Relaxed point defects in RuFe3Pd12 (P4/mmm)

Each is one defect in a periodic cell, named by the atoms that it adds and removes. Nearby atoms may have rearranged, and its site needn't be the most stable one. Unless it was free, the lattice is the bulk crystal's, which may come from another functional.

One interstitial H atom (Fe6HPd24Ru2, net moment 33.3 μB), relaxed in r2SCAN with the lattice free:
33
Lattice="0 0 -7.7531 -7.7704 -0.001 19.3828 0.001 7.7704 -19.3828" pbc="T T T"
H -1.919 5.839 -17.453
Pd -1.929 5.829 -15.49
Pd -1.929 5.829 -11.663
Pd -1.926 3.881 -9.7
Pd -3.877 5.833 -9.7
Pd -1.93 1.97 -7.76
Pd -5.789 5.828 -7.76
Fe -3.87 3.888 -7.746
Pd -1.924 3.894 -5.823
Pd -3.864 5.834 -5.823
Pd -1.93 1.97 -3.886
Fe -3.87 3.888 -3.9
Pd -5.789 5.828 -3.886
Pd -1.942 0.021 -1.946
Pd -3.86 1.966 -1.946
Pd -5.793 3.898 -1.946
Pd -7.737 5.817 -1.946
Pd -1.942 0.034 1.93
Pd -3.859 1.968 1.93
Pd -5.79 3.899 1.93
Pd -7.724 5.816 1.93
Fe -3.871 0.027 3.884
Pd -5.786 1.973 3.869
Fe -7.731 3.887 3.884
Fe -3.871 0.027 7.729
Pd -5.786 1.973 7.744
Fe -7.731 3.887 7.729
Pd -5.771 0.016 9.683
Pd -7.742 1.987 9.683
Ru -7.73 0.029 11.603
Pd -5.779 0.014 13.56
Pd -7.744 1.979 13.56
Ru -7.73 0.029 15.517
